Relaxed structures from a DFT study of interstitial H in amorphous InGaZnO4

They can include metastable forms and reference structures, such as a clean host or a free molecule. Learned potentials proposed many of the starting structures, and made any amorphous part.

A periodic cell (Ga24HIn24O96Zn24, charge -1), relaxed in r2SCAN:
169
Lattice="12.9318 0 0 0 12.9318 0 0 0 12.9318" pbc="T T T"
O 10.473 7.891 0.044
O 11.077 1.707 0.066
In 7.729 3.509 0.174
O 4.6 8.63 0.155
Zn 2.733 9.07 0.221
In 6.362 7.167 0.342
Zn 11.041 6.121 0.428
O 1.721 11.957 0.377
O 7.893 1.394 0.526
O 2.512 1.676 0.484
O 0.05 6.346 0.457
Ga 3.269 5.534 0.672
O 4.912 0.873 0.758
O 7.713 5.553 0.754
Ga 1.318 2.998 0.853
Ga 0.303 10.963 1.018
O 1.093 9.24 1.084
In 5.616 10.166 1.179
O 4.891 5.921 1.34
Zn 3.031 12.882 1.438
In 10.998 3.274 1.51
Ga 8.641 11.566 1.519
O 2.25 4.347 1.709
Ga 0.52 7.609 1.682
Zn 10.362 8.57 1.814
O 6.794 8.602 1.933
O 12.914 2.633 2.02
O 8.931 3.346 2.026
O 6.851 11.766 1.989
O 10.834 5.335 2.268
O 4.111 11.273 2.331
O 1.95 6.734 2.45
O 9.462 10.157 2.394
O 9.644 12.848 2.412
In 8.726 5.444 2.571
In 8.448 1.491 2.816
O 12.63 11.081 2.77
O 12.126 8.114 2.864
In 5.378 0.088 2.954
Zn 5.395 5.457 3.055
O 3.267 0.833 3.19
O 6.46 1.813 3.214
O 9.353 7.425 3.165
Ga 1.467 5.012 3.276
Zn 10.778 11.484 3.285
In 7.942 8.934 3.609
O 2.42 9.111 3.76
Zn 0.403 9.579 3.766
Ga -0.001 2.356 3.89
Zn 3.333 2.662 3.923
O 11.132 2.667 3.917
O 7.127 5.045 3.862
Ga 2.909 7.385 3.911
In 11.165 6.522 4.019
Ga 3.674 10.465 3.962
O 1.55 3.316 4.117
O 4.622 3.973 4.125
O 4.675 6.964 4.132
O 12.858 5.341 4.316
O 5.255 9.69 4.439
O 0.454 0.668 4.522
Ga 2.247 0.296 4.667
In 6.453 3.154 4.823
O 2.385 5.803 4.823
O 8.534 2.22 4.992
O 9.481 5.138 4.978
O 5.391 12.455 4.996
O 2.588 11.492 5.07
Ga 10.039 3.308 5.214
O 8.181 10.19 5.183
O 10.645 11.739 5.169
O 7.192 7.571 5.315
Ga 5.382 8.158 5.485
Zn 4.228 5.403 5.611
Ga 7.637 5.763 5.614
O 0.382 9.286 5.639
Zn 12.397 12.246 5.558
O 3.12 1.553 5.74
Zn 6.471 10.994 5.665
Ga 0.949 5.087 5.918
O 11.314 7.072 6.018
O 6.126 4.843 6.317
Ga 9.463 11.059 6.445
Zn 1.438 10.704 6.486
Zn 8.061 1.216 6.639
O 0.484 3.46 6.6
In 4.782 0.611 6.657
O 6.273 2.119 6.656
O 4.205 7.375 6.715
Ga 12.788 7.937 6.698
O 7.883 12.18 6.823
O 10.421 3.508 6.972
O 5.983 9.456 6.986
O 3.295 4.442 7.097
In 10.341 5.622 7.166
O 0.981 6.453 7.18
O 8.379 6.2 7.328
In 7.892 8.438 7.251
O 9.683 9.38 7.298
In 2.202 2.469 7.468
O 1.884 0.293 7.932
In 5.199 3.799 7.987
O 2.411 10.084 8.005
Zn 2.894 6.109 8.1
In 4.193 9.022 8.085
O 10.422 11.707 8.071
In 12.856 12.322 8.076
O 11.703 1.137 8.258
O 4.167 1.966 8.339
O 5.163 12.412 8.344
In 12.125 3.231 8.354
O 12.515 8.458 8.438
O 8.474 1.18 8.651
O 11.551 5.286 8.747
H 2.391 12.839 8.673
Zn 10.916 9.767 8.809
In 7.159 12.318 8.841
Ga 10.172 0.413 8.947
Zn 12.866 6.58 9.139
O 7.316 7.79 9.14
O 1.135 2.857 9.186
O 2.932 7.634 9.246
Zn 7.691 5.889 9.293
O 6.636 4.182 9.519
O 3.977 4.659 9.652
In 1.259 9.369 9.654
O 12.75 10.976 9.688
Ga 4.489 0.742 9.755
O 7.708 10.698 9.908
Zn 7.463 2.388 9.983
O 5.088 9.326 10.015
O 11.18 3.021 10.256
O 1.109 5.611 10.348
O 3.258 12.354 10.316
Ga 6.894 9.102 10.356
O 6.308 0.768 10.473
O 9.219 5.879 10.509
In 2.206 3.824 10.612
O 10.181 9.331 10.59
O 10.152 12.769 10.723
O 3.548 1.891 11.014
Ga 10.014 4.278 10.957
Ga 5.231 4.61 11.014
In 3.991 7.734 11.046
O 0.142 8.114 11.028
Zn 4.146 10.807 11.03
O 0.092 0.668 11.09
Zn 9.234 10.934 11.109
Zn 11.97 11.994 11.2
O 8.677 2.999 11.316
O 2.657 9.553 11.262
O 5.54 6.368 11.423
Zn 9.229 7.656 11.365
Ga 12.164 2.231 11.592
In 2.016 0.409 11.66
Ga 0.909 6.649 11.8
O 7.52 8.44 11.949
Zn 11.658 9.089 11.879
O 0.651 3.318 12.121
O 5.859 3.264 12.171
Zn 9.491 0.877 12.34
O 3.507 4.186 12.32
O 5.501 11.229 12.316
O 2.605 6.904 12.528
In 6.541 0.042 12.569
Ga 4.238 2.37 12.71
O 10.652 4.445 12.664
O 11.877 10.829 12.734
O 8.536 11.854 12.656

A periodic cell (Ga24HIn24O96Zn24, charge -1), relaxed in HSE06:
169
Lattice="12.9318 0 0 0 12.9318 0 0 0 12.9318" pbc="T T T"
O 11.068 1.724 0.05
O 10.475 7.894 0.048
In 7.722 3.506 0.164
O 4.61 8.638 0.151
Zn 2.732 9.07 0.204
In 6.351 7.17 0.342
Zn 11.065 6.129 0.442
O 1.734 11.974 0.385
O 7.885 1.396 0.511
O 2.513 1.691 0.486
O 0.06 6.388 0.455
Ga 3.272 5.538 0.662
O 4.907 0.883 0.757
Ga 1.319 3.013 0.835
O 7.685 5.543 0.767
Ga 0.321 10.973 1.022
O 1.118 9.255 1.118
In 5.608 10.167 1.184
O 4.877 5.942 1.351
Zn 3.053 12.898 1.438
In 10.988 3.28 1.492
Ga 8.617 11.559 1.533
O 2.224 4.374 1.692
Ga 0.533 7.625 1.695
Zn 10.356 8.569 1.82
O 6.786 8.609 1.937
O 12.901 2.641 1.985
O 8.927 3.34 2.008
O 6.836 11.758 2.001
O 10.815 5.332 2.272
O 9.449 10.155 2.392
O 4.117 11.256 2.351
O 9.619 12.85 2.404
O 1.94 6.738 2.478
In 8.719 5.437 2.56
In 8.44 1.495 2.799
O 12.619 11.078 2.762
O 12.121 8.106 2.865
In 5.376 0.06 2.988
Zn 5.401 5.448 3.051
O 3.279 0.817 3.208
O 6.468 1.77 3.238
O 9.342 7.414 3.165
Ga 1.457 5.007 3.272
Zn 10.767 11.491 3.279
In 7.941 8.921 3.606
Ga 12.926 2.332 3.842
O 2.409 9.086 3.812
Zn 0.39 9.581 3.772
Zn 3.319 2.65 3.943
O 11.135 2.663 3.895
O 7.137 5.031 3.859
Ga 2.905 7.364 3.936
In 11.159 6.517 4.009
Ga 3.657 10.447 3.972
O 1.534 3.3 4.079
O 4.64 3.939 4.107
O 4.666 6.931 4.165
O 12.853 5.345 4.308
O 0.45 0.661 4.499
O 5.224 9.669 4.467
Ga 2.238 0.289 4.671
In 6.467 3.14 4.816
O 2.379 5.772 4.825
O 8.541 2.212 4.98
O 9.481 5.126 4.977
O 5.371 12.438 5.021
O 2.566 11.485 5.059
Ga 10.045 3.296 5.194
O 8.165 10.184 5.16
O 10.628 11.737 5.165
O 7.184 7.557 5.325
Ga 5.375 8.142 5.502
Zn 4.236 5.345 5.578
Ga 7.641 5.751 5.61
Zn 12.366 12.275 5.575
O 0.331 9.314 5.65
Zn 6.457 10.971 5.674
O 3.104 1.539 5.757
Ga 0.923 5.096 5.909
O 11.312 7.057 6.003
O 6.14 4.821 6.31
Ga 9.447 11.048 6.434
Zn 1.453 10.68 6.489
Zn 8.053 1.196 6.628
O 6.276 2.106 6.633
O 0.516 3.473 6.612
In 4.783 0.623 6.661
O 4.177 7.399 6.726
Ga 12.759 7.951 6.696
O 7.874 12.163 6.826
O 10.451 3.495 6.942
O 5.984 9.429 7
O 3.331 4.451 7.103
In 10.345 5.599 7.138
O 0.981 6.479 7.148
In 7.888 8.415 7.249
O 8.395 6.187 7.318
O 9.658 9.371 7.282
In 2.222 2.491 7.485
O 1.899 0.325 7.985
In 5.202 3.814 7.998
Zn 2.907 6.18 8.004
O 2.418 10.074 8.015
In 4.196 9.029 8.101
O 10.403 11.689 8.063
In 12.894 12.349 8.08
O 11.703 1.129 8.289
O 4.187 1.98 8.336
In 12.131 3.223 8.348
O 5.174 12.438 8.344
O 12.512 8.455 8.44
O 8.477 1.153 8.653
O 11.577 5.278 8.687
H 2.4 12.869 8.723
Zn 10.899 9.766 8.796
In 7.156 12.315 8.839
Ga 10.174 0.381 8.948
Zn 12.886 6.564 9.113
O 7.327 7.784 9.134
O 1.143 2.89 9.18
O 2.946 7.633 9.249
Zn 7.723 5.881 9.291
O 6.639 4.185 9.511
O 3.985 4.635 9.666
In 1.26 9.383 9.657
O 12.783 11 9.672
Ga 4.496 0.758 9.76
O 7.684 10.705 9.918
Zn 7.478 2.384 9.98
O 5.095 9.319 10.016
O 11.194 3.049 10.257
Ga 6.899 9.091 10.348
O 3.277 12.369 10.335
O 1.094 5.629 10.367
O 6.31 0.771 10.481
O 9.256 5.889 10.496
In 2.203 3.854 10.608
O 10.179 9.342 10.588
O 10.164 12.749 10.726
O 3.545 1.896 11.015
Ga 10.021 4.286 10.97
Ga 5.234 4.61 11.014
In 3.993 7.737 11.042
O 0.162 8.157 11.04
Zn 4.16 10.811 11.036
O 0.112 0.679 11.114
Zn 9.219 10.941 11.105
Zn 11.997 11.998 11.19
O 8.661 3.048 11.309
O 2.672 9.553 11.251
O 5.519 6.366 11.438
Zn 9.238 7.662 11.368
Ga 12.168 2.239 11.583
In 2.029 0.421 11.668
Ga 0.914 6.686 11.799
O 7.513 8.419 11.939
Zn 11.651 9.101 11.881
O 0.655 3.323 12.108
O 5.849 3.281 12.187
O 3.494 4.186 12.324
O 5.501 11.242 12.34
Zn 9.509 0.817 12.386
O 2.61 6.915 12.529
In 6.526 0.053 12.575
Ga 4.231 2.376 12.704
O 10.662 4.46 12.669
O 11.912 10.837 12.728
O 8.532 11.856 12.672

A periodic cell (Ga24HIn24O96Zn24, charge -1), relaxed in r2SCAN:
169
Lattice="12.9318 0 0 0 12.9318 0 0 0 12.9318" pbc="T T T"
O 10.55 7.898 0.019
O 11.124 1.722 0.09
In 7.799 3.525 0.148
O 4.649 8.631 0.204
Zn 2.782 9.036 0.292
Zn 11.066 6.109 0.4
O 0.097 6.295 0.393
In 6.406 7.159 0.377
O 1.751 11.918 0.431
O 7.969 1.411 0.503
O 2.535 1.673 0.532
Ga 3.322 5.498 0.687
O 7.79 5.574 0.739
O 4.958 0.876 0.785
Ga 1.346 3.005 0.909
O 1.057 9.185 0.977
Ga 0.288 10.921 0.966
In 5.697 10.187 1.192
O 4.949 5.873 1.344
In 11.031 3.294 1.521
Ga 8.754 11.606 1.542
Zn 2.983 12.89 1.533
Ga 0.525 7.563 1.634
O 2.292 4.353 1.757
Zn 10.428 8.615 1.783
O 6.861 8.623 1.939
O 6.935 11.829 1.941
O 8.962 3.369 2.027
O 0.011 2.652 2.086
O 10.862 5.349 2.245
O 4.179 11.345 2.294
O 9.582 10.208 2.41
O 1.948 6.747 2.472
O 9.714 12.91 2.451
In 8.738 5.458 2.595
O 12.642 11.074 2.721
In 8.467 1.521 2.831
O 12.154 8.101 2.824
In 5.408 0.139 2.925
Zn 5.327 5.461 3.114
O 9.405 7.447 3.131
O 6.473 1.868 3.209
O 3.177 0.829 3.264
Ga 1.512 5.049 3.326
Zn 10.901 11.645 3.433
In 8.048 8.983 3.585
O 2.478 9.197 3.571
Zn 0.429 9.59 3.704
O 7.1 5.068 3.866
Ga 2.884 7.47 3.923
Ga 3.702 10.546 3.91
Ga 0.003 2.445 3.982
Zn 3.336 2.643 3.987
O 11.133 2.738 3.959
In 11.188 6.538 4.013
O 4.66 7.048 4.062
O 1.581 3.372 4.185
O 4.577 3.998 4.218
O 12.879 5.372 4.347
O 5.285 9.787 4.396
Ga 2.118 0.288 4.732
O 0.353 0.792 4.763
In 6.435 3.192 4.841
O 9.455 5.196 4.936
O 2.387 5.899 4.883
O 8.522 2.268 5.014
O 8.202 10.364 5.038
O 2.553 11.481 5.038
O 5.377 12.517 4.968
Ga 10.007 3.384 5.221
O 7.224 7.626 5.277
O 10.636 11.981 5.282
Ga 5.418 8.234 5.38
O 0.635 8.947 5.493
Ga 7.618 5.803 5.6
Zn 6.489 11.063 5.625
O 3.072 1.498 5.815
Zn 4.188 5.556 5.755
Ga 0.964 5.149 5.964
O 11.297 7.074 6.035
Zn 11.97 0.122 6.185
O 6.09 4.91 6.341
Zn 1.617 10.349 6.344
Ga 9.423 11.1 6.385
O 0.456 3.513 6.608
O 4.253 7.489 6.611
In 4.811 0.628 6.669
Zn 8.088 1.256 6.671
O 6.275 2.163 6.684
Ga 12.785 7.896 6.719
O 7.845 12.217 6.814
O 0.196 11.602 6.939
O 10.379 3.615 6.979
O 6.035 9.527 6.962
O 9.628 9.335 7.127
O 3.23 4.488 7.181
In 10.321 5.687 7.232
O 8.344 6.216 7.332
O 0.908 6.426 7.315
In 7.839 8.422 7.27
In 2.196 2.537 7.445
H 12.469 11.182 7.516
O 11.587 1.159 7.815
In 5.197 3.811 7.995
O 2.549 10.201 8.035
In 4.286 8.996 8.08
O 10.348 11.576 8.082
In 12.086 3.196 8.305
O 4.15 1.977 8.36
O 12.495 8.604 8.391
O 5.196 12.435 8.363
Zn 2.658 5.903 8.524
In 1.629 12.427 8.563
O 8.554 1.144 8.658
Zn 10.747 9.681 8.692
Ga 10.311 0.331 8.844
O 11.494 5.286 8.852
In 7.21 12.321 8.853
O 1.117 2.785 9.176
Zn 12.741 6.642 9.239
O 2.982 7.667 9.249
O 7.316 7.802 9.174
Zn 7.676 5.894 9.332
O 6.635 4.181 9.529
O 3.972 4.62 9.701
In 1.359 9.301 9.666
Ga 4.519 0.735 9.761
O 0.423 11.162 9.792
O 7.782 10.711 9.935
Zn 7.528 2.368 9.961
O 5.141 9.335 10.027
O 11.22 2.953 10.224
O 1.27 5.564 10.228
Ga 6.948 9.135 10.397
O 3.301 12.318 10.364
O 6.342 0.774 10.484
O 9.236 5.895 10.506
O 10.238 9.307 10.539
In 2.231 3.675 10.654
O 10.32 12.765 10.653
Ga 10.078 4.289 10.894
O 0.15 7.94 10.9
Ga 5.266 4.593 11.037
Zn 12.141 11.987 11.046
O 0.181 0.731 11.143
O 3.576 1.848 11.058
In 4.059 7.748 11.076
Zn 4.2 10.777 11.087
Zn 9.362 10.965 11.082
O 8.714 3.054 11.271
O 2.722 9.499 11.316
O 5.578 6.355 11.439
Zn 9.258 7.651 11.389
Ga 12.201 2.258 11.62
In 2.067 0.353 11.757
Ga 1.005 6.537 11.753
Zn 11.736 9.041 11.805
O 7.561 8.44 11.977
O 5.9 3.262 12.197
O 0.678 3.368 12.171
Zn 9.598 0.816 12.347
O 3.532 4.141 12.349
O 5.606 11.218 12.308
O 2.661 6.858 12.524
In 6.613 0.05 12.593
O 10.736 4.429 12.606
O 11.944 10.803 12.597
O 8.685 11.883 12.657
Ga 4.287 2.36 12.75

A periodic cell (Ga24HIn24O96Zn24, charge -1), relaxed in HSE06:
169
Lattice="12.9318 0 0 0 12.9318 0 0 0 12.9318" pbc="T T T"
O 10.551 7.895 0.016
O 11.113 1.735 0.07
In 7.779 3.519 0.148
O 4.659 8.639 0.203
Zn 2.785 9.038 0.274
Zn 11.092 6.113 0.413
O 0.109 6.334 0.377
In 6.396 7.16 0.38
O 1.756 11.941 0.442
O 7.95 1.412 0.498
O 2.532 1.685 0.531
Ga 3.321 5.501 0.68
O 4.947 0.885 0.791
O 7.76 5.559 0.755
Ga 1.341 3.015 0.895
O 1.084 9.203 1.016
Ga 0.302 10.931 0.968
In 5.692 10.189 1.2
O 4.934 5.891 1.354
In 11.02 3.296 1.502
Zn 3.006 12.907 1.533
Ga 0.538 7.575 1.636
Ga 8.731 11.605 1.552
O 2.262 4.375 1.739
Zn 10.421 8.615 1.782
O 6.855 8.631 1.941
O 8.958 3.361 2.011
O 6.919 11.826 1.953
O 12.925 2.647 2.051
O 10.847 5.343 2.248
O 4.185 11.333 2.318
O 9.563 10.205 2.403
O 1.942 6.749 2.484
O 9.685 12.913 2.452
In 8.735 5.449 2.587
O 12.628 11.073 2.71
In 8.458 1.529 2.825
O 12.149 8.09 2.813
In 5.406 0.118 2.956
Zn 5.335 5.451 3.114
O 9.396 7.438 3.126
O 6.478 1.835 3.233
O 3.191 0.825 3.28
Ga 1.503 5.047 3.324
Zn 10.889 11.654 3.427
In 8.048 8.973 3.581
O 2.472 9.176 3.628
Zn 0.416 9.59 3.701
Ga 12.926 2.418 3.935
O 11.133 2.735 3.941
O 7.111 5.053 3.861
Ga 2.893 7.45 3.925
Ga 3.691 10.533 3.926
Zn 3.321 2.645 4.01
In 11.182 6.537 4
O 1.558 3.358 4.146
O 4.661 7.026 4.084
O 4.59 3.981 4.214
O 12.876 5.387 4.34
O 5.262 9.771 4.426
Ga 2.119 0.291 4.737
O 0.353 0.789 4.747
In 6.439 3.185 4.839
O 9.455 5.189 4.924
O 2.383 5.88 4.879
O 8.524 2.268 5.009
O 8.193 10.348 5.031
O 2.546 11.486 5.036
O 5.372 12.508 4.992
Ga 10.01 3.38 5.202
O 7.225 7.612 5.28
O 10.625 11.977 5.281
Ga 5.422 8.219 5.395
O 0.568 9.008 5.51
Ga 7.628 5.792 5.594
Zn 6.482 11.041 5.637
O 3.061 1.498 5.83
Zn 4.198 5.544 5.751
Ga 0.942 5.175 5.958
O 11.297 7.067 6.016
Zn 11.96 0.119 6.186
O 6.117 4.884 6.336
Zn 1.605 10.369 6.356
Ga 9.417 11.092 6.381
O 0.493 3.542 6.628
O 4.271 7.467 6.626
In 4.799 0.632 6.675
Zn 8.071 1.238 6.66
O 6.267 2.15 6.666
Ga 12.765 7.913 6.714
O 7.844 12.2 6.823
O 10.412 3.621 6.947
O 6.038 9.497 6.976
O 0.198 11.632 6.962
O 9.608 9.337 7.129
O 3.273 4.486 7.193
In 10.334 5.678 7.207
O 8.366 6.208 7.32
O 0.917 6.459 7.292
In 7.842 8.403 7.262
In 2.214 2.561 7.456
H 12.481 11.211 7.543
O 11.566 1.172 7.818
In 5.21 3.808 7.994
O 2.559 10.161 8.027
In 4.286 8.972 8.083
O 10.35 11.574 8.073
In 12.094 3.201 8.298
O 4.164 1.987 8.361
O 12.489 8.604 8.39
O 5.204 12.457 8.364
Zn 2.684 5.901 8.527
In 1.627 12.466 8.567
O 8.542 1.125 8.661
Zn 10.742 9.676 8.687
Ga 10.302 0.321 8.84
O 11.523 5.293 8.801
In 7.201 12.319 8.853
O 1.123 2.801 9.172
Zn 12.768 6.641 9.215
O 7.341 7.797 9.166
Zn 7.706 5.885 9.322
O 3.002 7.658 9.263
O 6.629 4.183 9.523
O 3.97 4.605 9.708
In 1.373 9.317 9.661
Ga 4.516 0.743 9.766
O 0.448 11.171 9.781
O 7.759 10.72 9.946
Zn 7.527 2.361 9.971
O 5.151 9.321 10.021
O 11.227 2.979 10.223
O 1.279 5.573 10.232
Ga 6.956 9.122 10.384
O 3.328 12.329 10.403
O 6.334 0.775 10.496
O 9.263 5.891 10.496
O 10.23 9.315 10.539
O 10.329 12.754 10.647
In 2.226 3.681 10.655
Ga 10.075 4.285 10.916
O 0.171 7.963 10.887
Ga 5.261 4.595 11.033
Zn 12.159 11.989 11.041
O 3.564 1.858 11.057
In 4.067 7.754 11.08
Zn 4.225 10.772 11.085
Zn 9.348 10.975 11.076
O 0.195 0.735 11.156
O 8.696 3.079 11.278
O 2.736 9.498 11.306
Zn 9.262 7.65 11.388
O 5.559 6.351 11.453
Ga 12.202 2.259 11.607
Ga 1.019 6.566 11.74
In 2.074 0.359 11.764
Zn 11.731 9.04 11.796
O 7.55 8.415 11.964
O 5.885 3.275 12.205
O 0.677 3.364 12.159
O 5.608 11.226 12.335
Zn 9.601 0.785 12.374
O 3.519 4.141 12.353
O 2.668 6.868 12.523
In 6.593 0.059 12.604
O 10.744 4.439 12.614
O 11.981 10.797 12.586
Ga 4.276 2.363 12.745
O 8.68 11.886 12.67
